Relaxed surfaces of Re4As5S4 (F-43m)

Miller indices refer to the conventional cell with roughly a = 10.0 Å. A slab's termination, or an adsorbate's site, needn't be the most stable one. Unless it was free, the lattice is the bulk crystal's, which may come from another functional.

A (100) slab with N added as an adsorbate (10 As, 1 N, 8 Re and 8 S atoms), relaxed in r2SCAN with the first 13 atoms held:
27
Lattice="7.029 0 0 0 7.029 0 0 0 22.355" pbc="T T F"
As 2.134 0 5.89
As 4.895 0 5.89
S 1.716 3.515 6.157
S 5.313 3.515 6.157
Re 3.515 2.087 6.586
Re 3.515 4.942 6.586
As 0 0 7.245
Re 2.11 3.515 8.461
Re 4.919 3.515 8.461
S 3.515 1.685 8.801
As 0 1.999 8.827
As 0 5.03 8.827
S 3.515 5.344 8.801
As 1.502 3.508 11.028
As 5.494 3.498 11.016
S 5.172 7.016 11.036
S 1.828 0.008 11.17
Re 7.002 1.413 11.396
Re 7.016 5.629 11.394
As 3.553 3.494 12.56
Re 5.526 6.973 13.275
Re 1.262 6.953 13.397
S 6.869 5.116 13.631
S 6.905 1.761 13.719
As 3.511 1.412 13.81
N 2.507 6.104 14.364
As 4.093 5.319 14.53

A (100) slab with N added as an adsorbate (10 As, 1 N, 8 Re and 8 S atoms), relaxed in r2SCAN with the first 13 atoms held:
27
Lattice="7.029 0 0 0 7.029 0 0 0 22.355" pbc="T T F"
As 2.134 0 5.89
As 4.895 0 5.89
S 1.716 3.515 6.157
S 5.313 3.515 6.157
Re 3.515 2.087 6.586
Re 3.515 4.942 6.586
As 0 0 7.245
Re 2.11 3.515 8.461
Re 4.919 3.515 8.461
S 3.515 1.685 8.801
As 0 1.999 8.827
As 0 5.03 8.827
S 3.515 5.344 8.801
S 1.846 0 11.016
As 1.534 3.515 11.014
As 5.467 3.515 11.068
S 5.163 0 11.166
Re 0.002 1.403 11.369
Re 0.002 5.626 11.369
As 3.517 3.515 12.619
Re 1.383 0 13.247
Re 5.731 0 13.37
S 0.122 1.831 13.686
S 0.122 5.198 13.686
N 2.823 0 14.409
As 4.074 1.463 14.448
As 4.074 5.566 14.448

A (100) slab with N added as an adsorbate (10 As, 1 N, 8 Re and 8 S atoms), relaxed in r2SCAN with the first 13 atoms held:
27
Lattice="7.029 0 0 0 7.029 0 0 0 22.355" pbc="T T F"
As 2.134 0 5.89
As 4.895 0 5.89
S 1.716 3.515 6.157
S 5.313 3.515 6.157
Re 3.515 2.087 6.586
Re 3.515 4.942 6.586
As 0 0 7.245
Re 2.11 3.515 8.461
Re 4.919 3.515 8.461
S 3.515 1.685 8.801
As 0 1.999 8.827
As 0 5.03 8.827
S 3.515 5.344 8.801
S 5.23 0 11.046
As 1.517 3.515 11.019
As 5.515 3.515 11.037
S 1.819 0 11.258
Re 0.02 1.407 11.362
Re 0.02 5.623 11.362
As 3.524 3.515 12.589
Re 5.65 0 13.267
S 0.033 1.832 13.676
S 0.033 5.197 13.676
As 3.689 1.415 14.051
As 3.689 5.614 14.051
Re 1.416 0 14.164
N 1.389 0 15.813

A (100) slab (10 As, 8 Re and 8 S atoms), relaxed in r2SCAN with the first 13 atoms held:
26
Lattice="7.029 0 0 0 7.029 0 0 0 22.355" pbc="T T F"
As 2.134 0 5.89
As 4.895 0 5.89
S 1.716 3.515 6.157
S 5.313 3.515 6.157
Re 3.515 2.087 6.586
Re 3.515 4.942 6.586
As 0 0 7.245
Re 2.11 3.515 8.461
Re 4.919 3.515 8.461
S 3.515 1.685 8.801
As 0 1.999 8.827
As 0 5.03 8.827
S 3.515 5.344 8.801
As 1.518 3.514 11.028
As 5.512 3.515 11.028
S 1.83 7.028 11.053
S 5.199 7.028 11.053
Re 0 1.405 11.393
Re 0 5.625 11.395
As 3.515 3.52 12.606
Re 1.426 0.001 13.27
Re 5.602 0.001 13.269
S 7.028 1.8 13.695
S 0 5.231 13.701
As 3.514 1.378 13.947
As 3.514 5.648 13.976
